Relaxed structures: amorphous SiO2/HfO2 with an oxide layer of 75% Pr and 25% Ta

Each slab has the added oxide between SiO2 below and HfO2 above. Learned potentials melted, quenched and relaxed it. DFT then relaxed only its middle, for up to 12 steps.

A slab (Hf24O110Pr6Si24Ta2), relaxed in r2SCAN:
166
Lattice="10.5 0 0 0 10.5 0 0 0 30" pbc="T T F"
O 4.412 6.795 5.465
O 7.144 5.593 5.566
O 6.762 8.245 5.605
O 9.366 8.758 5.613
O 7.743 0.365 5.799
O 1.712 7.989 5.795
O 9.973 4.476 6.048
O 1.966 5.513 6.001
Si 6.051 6.814 5.98
Si 2.872 6.86 6.186
Si 7.913 9.271 6.194
O 7.751 3.126 6.344
Si 8.308 4.665 6.37
Si 0.274 8.526 6.433
O 5.55 1.588 6.475
Si 7.18 1.645 6.674
Si 0.908 4.649 6.907
O 0.64 10.018 6.924
O 3.124 0.401 7.026
O 1.903 3.441 7.43
Si 4.538 0.977 7.593
O 5.881 6.712 7.592
O 10.245 7.582 7.633
O 8.402 5.485 7.767
O 3.268 7.054 7.763
O 7.734 9.245 7.843
Si 1.796 0.036 7.896
O 4.245 4.676 7.968
O 7.498 1.3 8.252
O 0.429 5.288 8.339
Si 3.195 3.532 8.442
Si 4.544 6.226 8.35
Si 9.655 6.299 8.418
O 5.365 10.351 8.443
O 4.045 2.17 8.551
O 1.057 1.199 8.79
Si 6.973 10.341 8.801
O 2.264 9.379 8.941
O 2.68 3.795 9.932
O 4.723 6.556 9.896
O 9.297 6.733 9.916
O 9.207 0.523 10.124
Si 0.166 1.09 10.164
O 6.957 9.735 10.28
Si 2.2 9.467 10.569
O 0.388 2.595 10.796
O 0.889 10.304 11.035
Si 1.735 3.431 11.151
O 2.3 7.985 11.229
Pr 5.35 8.301 11.168
Pr 8.981 8.895 11.181
O 3.446 10.345 11.187
O 6.141 4.104 11.405
Pr 8.038 5.319 11.479
O 5.096 1.609 11.846
O 1.429 4.899 11.786
O 7.31 7.414 11.81
Si 3.627 1.121 12.246
O 2.535 2.395 12.18
O 7.633 2.243 12.381
Si 6.084 2.837 12.359
Ta 1.524 6.68 12.524
O 10.454 7.504 12.603
O 9.211 4.778 13.326
O 7.863 10.297 13.33
Si 8.461 1.375 13.473
O 10.051 1.463 13.505
O 5.443 8.971 13.471
O 3.301 0.605 13.751
O 5.533 3.14 13.846
O 2.821 7.231 13.845
O 1.087 5.59 14.284
Si 6.746 9.51 14.277
Si 10.03 5.124 14.625
Pr 1.587 2.014 14.763
O 7.835 1.819 14.931
O 7.568 8.24 14.871
Pr 3.886 9.213 15.273
Ta 2.867 5.892 15.455
O 9.361 6.334 15.461
O 5.963 10.385 15.452
O 10.258 3.794 15.583
O 3.144 4.029 15.59
O 9.99 8.938 15.703
Pr 5.528 2.309 15.83
Si 8.807 7.794 15.804
O 4.348 6.87 15.892
O 0.015 1.021 16.219
Hf 8.991 2.481 16.39
O 2.776 0.586 16.497
O 7.301 3.499 16.841
Si 9.927 10.13 16.807
O 1.887 6.588 16.875
O 8.379 0.069 17.12
O 8.34 7.82 17.336
O 0.279 9.704 18.146
O 8.937 2.293 18.404
O 4.633 0.178 18.465
Hf 2.471 0.39 18.467
Hf 7.04 0.011 18.64
O 6.31 1.901 18.623
O 1.052 2.201 18.577
O 8.602 5.316 18.612
O 6.069 5.362 18.557
O 2.786 8.822 18.638
O 0.868 4.905 18.681
O 6.183 8.694 18.691
Hf 7.365 6.971 18.827
Hf 7.413 3.667 18.896
Hf 2.227 6.78 18.851
O 3.282 2.502 19.112
Si 1.942 3.591 19.17
O 3.124 4.879 19.281
O 8.742 10.496 19.874
Hf 10.085 1.883 20.028
Hf 4.53 9.064 19.987
Hf 4.831 1.661 20.096
Hf 9.96 5.378 20.062
O 3.788 7.129 20.107
O 8.942 7.352 20.071
Hf 10.124 9.051 20.056
Hf 4.913 5.438 20.168
O 0.913 7.145 20.34
O 0.805 0.171 20.53
O 3.436 0.177 20.526
O 5.925 3.583 20.526
O 8.919 3.613 20.464
O 6.137 0.066 20.588
O 1.094 3.5 20.624
O 6.276 6.931 20.625
O 4.996 1.855 22.227
O 10.25 1.853 22.203
O 4.995 5.354 22.225
O 10.248 5.352 22.202
O 4.995 8.853 22.226
O 10.248 8.852 22.203
O 2.278 1.847 22.412
O 7.523 1.856 22.41
O 2.276 5.348 22.409
O 7.522 5.353 22.411
O 2.277 8.849 22.412
O 7.52 8.854 22.413
Hf 1.163 0.098 22.69
Hf 6.407 0.105 22.707
Hf 1.163 3.598 22.688
Hf 6.407 3.603 22.708
Hf 1.162 7.099 22.688
Hf 6.407 7.102 22.708
Hf 3.743 1.847 23.809
Hf 9 1.853 23.79
Hf 3.742 5.348 23.807
Hf 9 5.352 23.79
Hf 3.743 8.848 23.809
Hf 8.999 8.852 23.79
O 2.595 0.097 24.23
O 5.038 0.102 24.182
O 7.852 0.106 24.225
O 10.29 0.102 24.158
O 2.595 3.598 24.225
O 5.038 3.601 24.184
O 7.853 3.605 24.226
O 10.293 3.599 24.158
O 2.595 7.097 24.226
O 5.038 7.099 24.183
O 7.853 7.102 24.224
O 10.292 7.103 24.157

A slab (Hf24O110Pr6Si24Ta2), relaxed in r2SCAN:
166
Lattice="10.5 0 0 0 10.5 0 0 0 29" pbc="T T F"
O 4.008 6.889 5.123
O 1.86 5.415 5.249
O 0.987 2.714 5.261
O 1.375 8.033 5.307
O 0.278 0.039 5.454
O 5.607 4.732 5.493
O 6.736 7.254 5.508
Si 2.464 6.873 5.72
O 9.162 8.438 5.661
O 5.872 1.86 5.844
Si 5.41 6.345 5.817
Si 0.933 4.253 5.883
O 9.908 4.815 5.988
Si 0.179 8.973 5.96
Si 1.073 1.298 6.113
O 6.916 9.828 6.107
O 2.594 0.757 6.334
Si 6.163 3.413 6.31
O 7.766 3.491 6.329
Si 7.649 8.38 6.299
Si 6.219 0.589 6.841
Si 8.824 4.387 7.129
O 2.664 7.051 7.34
O 1.383 4.031 7.412
O 5.21 6.527 7.416
O 4.829 0.07 7.537
O 0.527 1.597 7.643
O 0.377 8.959 7.558
Si 3.307 0.58 7.789
O 5.564 3.476 7.811
O 8.032 5.595 7.809
O 7.77 8.082 7.909
O 7.292 1.156 7.953
Si 3.836 6.4 8.267
O 3.392 2.081 8.411
Si 0.557 3.048 8.391
O 9.531 3.603 8.369
O 3.46 4.846 8.389
Si 4.21 3.451 8.675
O 2.446 10.055 8.751
Si 7.942 6.793 8.883
Si 1.144 9.081 8.995
Si 7.642 1.234 9.522
O 9.395 7.001 9.626
O 4.152 6.993 9.718
O 9.232 1.509 9.847
O 1.809 7.816 9.784
O 0.878 3.084 9.982
O 6.9 6.383 9.997
O 7.317 10.253 10.133
O 6.805 2.326 10.249
O 10.485 9.323 10.172
O 4.407 3.593 10.31
Si 10.019 2.535 10.832
Si 3.038 7.437 10.785
Si 9.759 7.987 10.839
Pr 6.855 4.37 11.064
O 9.133 3.62 11.585
O 2.444 6.092 11.612
O 8.412 8.437 11.638
Si 7.557 9.808 11.646
O 0.411 1.536 11.813
O 3.589 8.413 11.887
O 0.046 7.14 11.99
Pr 3.042 3.552 12.147
O 8.569 0.378 12.422
O 6.279 9.93 12.62
Si 1.251 6.366 12.723
Si 10.11 0.598 12.835
O 5.453 2.837 13.009
O 0.41 9.801 13.329
O 0.932 4.925 13.353
O 6.944 5.301 13.374
O 3.999 4.948 13.799
Pr 4.923 8.543 13.767
O 1.751 7.354 13.944
O 9.858 1.549 14.145
O 2.039 2.387 14.204
Ta 5.762 4.108 14.282
Pr 7.107 0.859 14.544
Pr 9.144 4.835 14.641
O 3.103 9.605 14.723
Ta 1.425 9.056 14.811
O 7.804 9.093 14.867
Si 0.752 1.847 14.982
O 7.39 3.259 15.059
Pr 2.377 4.532 15.51
O 5.966 7.04 15.564
O 5.481 10.186 15.578
O 0.884 0.439 15.829
O 0.24 3.139 15.828
Si 7.407 7.894 15.817
O 4.746 3.475 15.893
O 0.541 5.853 15.928
O 8.581 6.793 15.983
O 1.018 8.521 16.593
O 6.847 8.442 17.315
O 6.557 1.479 17.374
O 3.759 5.5 17.369
O 9.191 1.358 17.483
Hf 10.322 6.77 17.468
Hf 5.359 10.217 17.514
O 4.013 1.311 17.588
O 6.342 4.887 17.628
O 9.183 4.858 17.606
Hf 5.41 6.713 17.643
O 4.172 8.45 17.578
O 9.396 8.625 17.722
Hf 5.341 3.043 17.762
Hf 10.304 3.143 17.845
Hf 0.087 10.3 17.751
O 1.458 4.223 18.026
O 1.081 1.662 18.349
O 1.554 6.845 18.791
O 1.627 9.918 18.985
Hf 2.821 1.25 19.15
Hf 7.875 1.377 19.075
Hf 7.817 4.963 19.108
Hf 2.779 5.159 19.076
Hf 2.881 8.382 19.113
Hf 7.989 8.476 19.138
O 6.76 6.783 19.21
O 6.769 10.157 19.155
O 6.766 3.123 19.332
O 3.859 3.23 19.395
O 9.279 6.673 19.502
O 9.301 3.151 19.601
O 4.12 6.717 19.602
O 4.076 10.148 19.604
O 9.346 10.289 19.587
O 2.902 1.443 21.235
O 8.153 1.446 21.224
O 2.902 4.942 21.235
O 8.156 4.948 21.221
O 2.898 8.45 21.236
O 8.152 8.456 21.221
O 0.184 1.447 21.427
O 5.43 1.444 21.429
O 0.185 4.944 21.423
O 5.43 4.947 21.421
O 0.182 8.448 21.428
O 5.428 8.447 21.422
Hf 4.317 3.195 21.715
Hf 9.57 3.195 21.706
Hf 4.316 6.696 21.716
Hf 9.572 6.696 21.704
Hf 4.314 10.196 21.718
Hf 9.568 10.199 21.709
Hf 1.654 1.444 22.821
Hf 6.908 1.445 22.812
Hf 1.653 4.941 22.819
Hf 6.907 4.947 22.806
Hf 1.652 8.445 22.822
Hf 6.905 8.447 22.808
O 0.506 3.196 23.242
O 2.95 3.191 23.192
O 5.761 3.199 23.237
O 8.201 3.197 23.177
O 0.509 6.693 23.237
O 2.951 6.694 23.192
O 5.762 6.698 23.235
O 8.203 6.699 23.174
O 0.506 10.197 23.242
O 2.95 10.195 23.197
O 5.76 10.194 23.241
O 8.201 10.199 23.184

A slab (Hf24O110Pr6Si24Ta2), relaxed in r2SCAN:
166
Lattice="10.5 0 0 0 10.5 0 0 0 29" pbc="T T F"
O 7.545 0.778 5.032
O 10.329 0.141 5.148
O 1.851 8.677 5.26
O 4.796 1.503 5.376
O 2.276 0.732 5.526
O 6.737 3.185 5.544
O 2.401 5.958 5.478
Si 8.825 0.057 5.761
Si 6.364 1.635 5.789
O 4.416 7.71 5.761
O 8.548 8.969 5.756
Si 2.773 7.508 5.914
Si 1.202 10.078 5.854
O 2.776 3.269 6.036
O 6.147 5.694 5.956
Si 3.366 1.736 6.143
Si 2.027 4.667 6.446
O 0.393 4.509 6.492
Si 6.69 4.343 6.657
O 9.346 6.672 6.697
Si 5.548 6.995 6.718
Si 8.456 7.984 7.022
O 8.212 4.478 7.199
O 6.854 7.806 7.23
O 8.913 0.657 7.293
Si 9.656 5.201 7.308
O 6.475 1.238 7.372
O 0.888 9.844 7.444
O 2.497 7.604 7.513
O 3.584 1.217 7.659
O 5.593 3.934 7.799
O 2.55 5.073 7.934
O 4.798 6.534 8.078
O 9.142 8.653 8.326
Si 7.773 1.135 8.355
Si 3.217 6.475 8.424
Si 0.05 9.358 8.746
O 10.115 5.268 8.855
O 8.391 2.477 9.085
Si 3.559 0.962 9.246
Si 5.329 4.324 9.361
O 10.057 0.143 9.596
O 2.312 1.907 9.624
O 7.228 0.288 9.654
O 1.045 8.595 9.736
O 3.845 4.013 9.77
O 4.959 1.45 9.934
O 3.25 9.984 9.854
O 2.984 6.601 9.98
O 6.267 4.966 10.399
Si 10.468 4.982 10.402
Si 2.611 3.208 10.515
O 1.226 3.99 10.512
Si 8.56 2.744 10.699
Si 6.279 0.999 10.797
Si 2.037 9.396 10.78
O 9.122 4.251 11.014
O 0.505 6.328 11.136
Si 10.14 0.266 11.218
O 7.062 2.39 11.288
Si 2.133 6.658 11.38
O 9.601 1.771 11.477
O 1.235 0.072 11.552
O 2.398 8.226 11.828
O 3.231 2.699 11.863
O 9.313 9.631 11.981
O 5.981 0.096 12.079
O 2.708 5.731 12.508
Pr 6.341 5.068 13.095
Si 3.51 2.486 13.44
O 4.035 0.951 13.619
Si 5.53 0.287 13.685
Hf 9.199 8.608 13.687
O 4.662 3.551 13.823
O 8.05 6.947 13.813
O 2.056 2.713 14.114
O 0.458 8.082 14.324
O 5.423 9.295 14.309
O 6.576 1.17 14.493
O 4.881 6.293 14.463
Pr 2.262 6.449 14.64
O 7.222 4.15 15.015
O 9.024 10.041 14.979
O 0.218 4.492 15.384
Hf 5.266 7.824 15.588
Pr 8.316 1.769 15.834
Pr 8.809 5.764 15.778
Ta 1.562 3.211 15.909
O 2.772 4.78 16.015
O 0.236 1.728 16.197
Pr 4.941 4.107 16.154
O 3.297 2.262 16.343
O 3.48 7.684 16.383
Pr 0.449 9.673 16.367
O 6.776 6.948 16.538
O 9.836 7.636 16.825
O 9.184 0.234 17.881
O 8.782 2.981 17.95
O 4.653 0.323 18.034
O 1.486 3.214 17.985
O 4.992 5.709 18.147
O 1.596 0.554 18.206
O 5.081 3.054 18.151
O 8.426 5.688 18.204
O 1.533 8.402 18.181
Hf 3.425 1.845 18.319
O 1.546 5.938 18.346
Hf 10.425 1.891 18.471
Ta 6.771 6.902 18.522
Hf 3.285 7.132 18.524
O 5.355 8.225 18.515
Hf 10.366 7.154 18.673
O 8.018 8.199 19.009
Hf 8.573 4.23 19.69
Hf 4.971 9.894 19.695
Hf 8.667 9.961 19.721
Hf 5.072 4.314 19.765
Hf 1.585 4.468 19.769
Hf 1.625 9.753 19.773
O 3.255 3.283 19.891
O 3.312 8.569 19.931
O 10.38 3.269 19.993
O 10.332 8.67 19.98
O 6.824 0.196 20.145
O 6.847 3.436 20.068
O 3.3 0.606 20.226
O 10.322 0.676 20.205
O 3.317 5.84 20.195
O 10.238 5.782 20.212
O 6.632 5.987 20.186
O 1.546 4.676 21.885
O 5.048 4.676 21.882
O 8.55 4.678 21.881
O 1.539 9.927 21.878
O 5.048 9.926 21.878
O 8.559 9.928 21.878
O 1.547 1.954 22.072
O 5.048 1.951 22.073
O 8.55 1.954 22.069
O 1.545 7.202 22.074
O 5.046 7.201 22.075
O 8.547 7.204 22.07
Hf 3.295 0.84 22.361
Hf 6.8 0.839 22.359
Hf 10.298 0.835 22.363
Hf 3.294 6.087 22.367
Hf 6.797 6.088 22.364
Hf 10.295 6.085 22.365
Hf 1.546 3.42 23.467
Hf 5.048 3.423 23.464
Hf 8.55 3.421 23.463
Hf 1.544 8.674 23.462
Hf 5.047 8.673 23.461
Hf 8.549 8.673 23.46
O 3.297 4.716 23.84
O 6.799 4.715 23.835
O 10.293 4.713 23.839
O 3.293 9.966 23.829
O 6.8 9.966 23.829
O 10.298 9.965 23.84
O 3.297 2.274 23.888
O 6.799 2.274 23.887
O 10.297 2.27 23.89
O 3.295 7.527 23.89
O 6.797 7.526 23.888
O 10.294 7.522 23.89

A slab (Hf24O110Pr6Si24Ta2), relaxed in r2SCAN:
166
Lattice="10.5 0 0 0 10.5 0 0 0 29" pbc="T T F"
O 3.939 5.173 5.192
O 6.318 6.711 5.169
O 8.316 8.392 5.347
O 1.421 1.264 5.423
O 9.181 1.003 5.489
O 1.202 4.577 5.487
O 3.978 0.631 5.623
O 0.269 9.429 5.623
O 8.992 4.563 5.685
O 10.44 6.802 5.695
O 5.67 9.144 5.655
O 6.534 1.057 5.848
Si 5.37 5.598 5.86
Si 6.825 8.054 5.93
Si 0.126 0.5 6.006
O 6.305 4.277 6.017
Si 2.709 4.539 6.079
Si 9.786 8.22 6.054
Si 10.389 5.257 6.168
Si 5.329 0.082 6.298
Si 2.78 1.459 6.292
O 3.137 3.019 6.377
Si 7.97 1.132 6.57
Si 7.769 4.099 6.675
O 8.038 2.604 7.205
O 4.993 6.322 7.261
O 2.613 5.385 7.464
O 0.086 0.824 7.619
O 7.034 8.044 7.559
O 9.595 8.329 7.669
O 8.042 10.459 7.682
O 2.591 0.856 7.793
O 10.423 5.112 7.802
O 5.168 0.045 7.921
O 7.86 4.992 8.025
Si 8.206 8.943 8.248
Si 3.793 6.082 8.304
Si 1.27 0.757 8.72
Si 9.235 4.966 8.894
O 4.417 4.913 9.332
O 3.505 7.256 9.353
Si 4.789 0.394 9.461
O 1.1 9.866 9.51
O 1.277 1.966 9.785
O 9.429 3.627 9.765
O 9.064 6.193 9.918
O 8.2 8.981 9.851
O 3.816 1.583 10.045
O 4.028 9.611 9.989
O 6.203 0.676 10.209
O 5.976 3.269 10.74
Si 5.304 4.742 10.67
O 6.507 5.856 10.728
Si 3.713 8.193 10.705
Si 2.441 1.778 10.915
Si 1.266 9.571 11.096
Si 8.04 6.028 11.177
Si 6.505 1.832 11.312
Si 9.191 3.252 11.328
O 2.164 8.259 11.278
O 8.11 2.055 11.418
Si 8.645 8.91 11.38
O 1.983 0.409 11.738
O 10.256 9.234 11.668
O 2.626 3.034 11.851
O 8.499 4.68 11.985
O 4.428 4.908 12.04
O 8.392 7.385 11.991
O 4.729 8.097 11.951
O 10.415 3.04 12.284
O 7.939 9.798 12.503
O 5.857 1.399 12.751
Si 3.14 4.249 12.776
O 1.967 5.373 12.986
Pr 5.728 9.68 13.446
O 1.716 8.644 14.001
Pr 9.949 4.412 14.081
O 3.608 3.574 14.187
Pr 9.538 8.903 14.201
Ta 1.989 6.821 14.402
O 7.181 5.228 14.464
Pr 6.25 3.006 14.562
O 10.314 6.763 14.61
O 8.568 2.689 14.669
O 7.142 8.158 14.688
O 3.719 6.541 14.935
O 6.809 0.69 15.362
O 10.265 0.098 15.497
O 1.314 4.843 15.564
O 4.591 9.653 15.619
Ta 7.451 6.578 15.69
Hf 8.773 1.322 16.088
Hf 2.904 3.694 16.123
Pr 2.156 10.034 16.079
O 1.732 7.43 16.266
O 8.906 5.322 16.445
O 4.946 3.756 16.501
O 8.872 7.845 16.601
O 2.737 1.861 16.814
Hf 0.011 6.661 16.931
O 6.19 6.391 17.048
Hf 6.017 10.191 16.989
O 7.467 2.727 17.194
Pr 3.817 6.895 17.347
O 9.986 2.361 17.397
O 8.052 10.453 17.441
O 2.849 4.827 17.805
O 3.111 8.965 17.838
O 5.178 1.202 17.988
Hf 8.859 4.024 18.06
Hf 5.767 3.22 18.196
O 0.235 8.326 18.245
O 6.597 8.569 18.272
O 0.107 5.227 18.388
Hf 8.789 8.888 18.544
O 1.458 0.303 18.565
O 7.053 4.682 18.836
Hf 3.234 1.49 18.922
Hf 0.065 1.59 19.223
Hf 6.575 6.684 19.197
O 1.699 2.844 19.413
O 2.141 6.892 19.43
Hf 1.761 4.946 19.489
Hf 1.996 8.892 19.469
O 4.31 3.156 19.591
O 4.713 6.724 19.633
O 8.533 7.097 19.556
O 9.516 10.384 19.71
O 9.409 3.21 19.77
O 3.569 10.292 19.867
O 0.414 1.562 21.347
O 5.664 1.563 21.349
O 0.414 5.072 21.345
O 5.664 5.068 21.349
O 0.416 8.569 21.346
O 5.665 8.569 21.349
O 3.137 1.572 21.543
O 8.386 1.573 21.543
O 3.137 5.072 21.544
O 8.386 5.072 21.541
O 3.137 8.571 21.542
O 8.388 8.57 21.542
Hf 4.251 3.322 21.836
Hf 9.5 3.323 21.832
Hf 4.252 6.823 21.833
Hf 9.502 6.822 21.83
Hf 4.253 10.322 21.832
Hf 9.503 10.322 21.83
Hf 1.666 1.569 22.932
Hf 6.917 1.569 22.933
Hf 1.666 5.071 22.931
Hf 6.917 5.071 22.934
Hf 1.666 8.57 22.931
Hf 6.918 8.57 22.933
O 0.374 3.323 23.301
O 5.624 3.321 23.307
O 0.373 6.823 23.303
O 5.624 6.825 23.305
O 0.373 10.321 23.303
O 5.624 10.322 23.305
O 2.814 3.321 23.359
O 8.065 3.323 23.359
O 2.814 6.821 23.357
O 8.066 6.819 23.358
O 2.814 10.321 23.356
O 8.065 10.32 23.356

A slab (Hf24O110Pr6Si24Ta2), relaxed in r2SCAN:
166
Lattice="10.5 0 0 0 10.5 0 0 0 30" pbc="T T F"
O 1.486 5.811 5.376
O 2.027 2.975 5.632
O 1.448 0.438 5.67
O 0.643 8.482 5.733
O 3.98 1.221 6.047
O 9.312 0.175 6.051
O 10.128 4.132 6.129
Si 1.259 4.335 6.089
O 6.756 0.891 6.213
Si 1.515 7.2 6.285
O 5.111 9.277 6.294
Si 0.287 9.986 6.292
Si 2.407 1.551 6.366
O 3.102 7.544 6.499
Si 5.26 0.381 6.618
Si 8.188 0.898 7.025
Si 4.492 8.036 7.177
O 7.865 5.227 7.306
O 8.543 2.497 7.352
Si 9.067 4.085 7.384
O 5.612 6.841 7.373
O 1.867 4.511 7.592
O 0.76 6.857 7.691
O 0.387 9.993 7.915
O 2.063 1.444 7.996
O 5.217 0.581 8.219
Si 6.961 6.324 8.171
O 8.077 10.421 8.37
Si 0.943 5.465 8.512
O 10.018 4.666 8.635
O 7.754 7.709 8.604
O 4.125 8.691 8.634
Si 0.948 0.635 8.916
Si 7.75 9.168 9.29
Si 4.861 9.972 9.327
O 10.49 1.749 9.644
O 6.508 5.685 9.599
O 1.562 5.445 10.006
O 6.3 9.415 9.966
O 1.736 10.315 10.052
O 8.847 9.079 10.477
O 10.032 6.661 10.708
O 4.111 10.319 10.681
Si 10.215 2.458 11.102
O 10.039 4.072 11.155
Si 0.482 5.418 11.237
Si 6.339 6.037 11.187
Si 9.063 7.738 11.331
O 8.824 1.791 11.643
Si 2.193 9.996 11.599
O 5.132 6.947 11.678
O 7.648 7.011 11.675
O 0.948 2.248 12.1
O 6.59 4.736 12.098
O 0.599 10.09 12.139
O 2.718 8.598 12.272
Pr 5.033 9.101 12.458
O 2.909 0.619 12.619
O 1.019 5.701 12.698
O 6.506 0.905 12.798
O 9.516 8.128 12.841
Si 8.071 1.215 12.944
Si 2.192 2.008 13.088
O 3.267 3.176 13.055
Pr 5.469 3.149 13.309
Si 10.225 9.549 13.326
O 8.964 0.049 13.643
O 8.055 2.503 14.051
Pr 8.015 6.239 14.053
Pr 1.835 7.04 14.31
O 1.58 1.655 14.562
O 0.517 9.131 14.646
O 4.74 8.839 14.843
O 6.281 4.957 14.852
O 7.378 8.264 15.021
O 9.97 6.603 15.164
O 3.499 5.817 15.44
O 4.59 3.102 15.675
Ta 8.68 2.732 15.812
O 9.51 4.357 15.856
Si 5.963 8.511 15.853
O 9.909 1.306 16.099
Si 1.081 1.518 16.092
Ta 4.913 4.945 16.151
Pr 9.504 8.74 16.426
Pr 4.182 0.978 16.596
O 1.779 0.202 16.746
Si 10.067 5.786 16.705
O 5.852 7.055 16.719
O 6.141 9.919 16.743
O 1.498 2.906 16.78
O 7.186 2.93 16.781
O 1.026 6.648 16.848
O 8.774 6.652 17.3
O 5.191 4.633 18.072
O 10.412 4.853 18.172
O 5.491 1.477 18.462
O 0.293 8.727 18.459
O 8.133 8.772 18.487
O 2.933 1.519 18.596
Hf 6.919 6.926 18.61
O 2.858 8.576 18.643
O 0.355 1.52 18.702
O 8.06 1.483 18.696
O 2.575 5.103 18.669
Hf 1.435 3.328 18.784
O 7.673 4.971 18.82
Hf 1.594 6.945 18.801
O 5.698 8.565 18.845
Hf 6.764 3.176 18.898
Hf 6.718 10.306 18.942
Hf 1.537 10.35 18.948
O 5.339 6.546 20.018
Hf 4.083 4.997 20.057
Hf 9.297 5.066 20.055
O 0.069 6.762 20.119
Hf 9.425 8.592 20.115
Hf 4.169 1.554 20.181
Hf 9.443 1.553 20.165
Hf 4.225 8.471 20.164
O 5.302 3.305 20.311
O 0.012 3.424 20.275
O 0.075 10.274 20.436
O 5.304 10.357 20.428
O 2.741 3.249 20.528
O 8.053 6.925 20.469
O 8.022 3.231 20.583
O 2.841 6.811 20.576
O 8.029 10.248 20.592
O 2.788 10.311 20.585
O 3.926 1.543 22.244
O 9.173 1.552 22.232
O 3.93 5.045 22.242
O 9.174 5.05 22.236
O 3.93 8.538 22.247
O 9.177 8.547 22.237
O 1.399 1.538 22.428
O 6.645 1.553 22.436
O 1.399 5.038 22.43
O 6.647 5.055 22.441
O 1.403 8.537 22.435
O 6.648 8.55 22.439
Hf 2.515 3.29 22.721
Hf 7.761 3.302 22.721
Hf 2.517 6.786 22.725
Hf 7.763 6.801 22.725
Hf 2.516 10.289 22.726
Hf 7.76 10.302 22.719
Hf 5.177 1.548 23.83
Hf 10.426 1.54 23.816
Hf 5.176 5.048 23.832
Hf 10.427 5.038 23.819
Hf 5.178 8.545 23.834
Hf 10.428 8.539 23.82
O 1.075 3.287 24.243
O 3.883 3.297 24.199
O 9.133 3.298 24.192
O 1.072 6.785 24.244
O 3.88 6.79 24.207
O 9.131 6.796 24.198
O 1.071 10.288 24.244
O 3.879 10.295 24.205
O 6.322 10.299 24.249
O 9.13 10.302 24.19
O 6.326 3.299 24.252
O 6.325 6.802 24.258
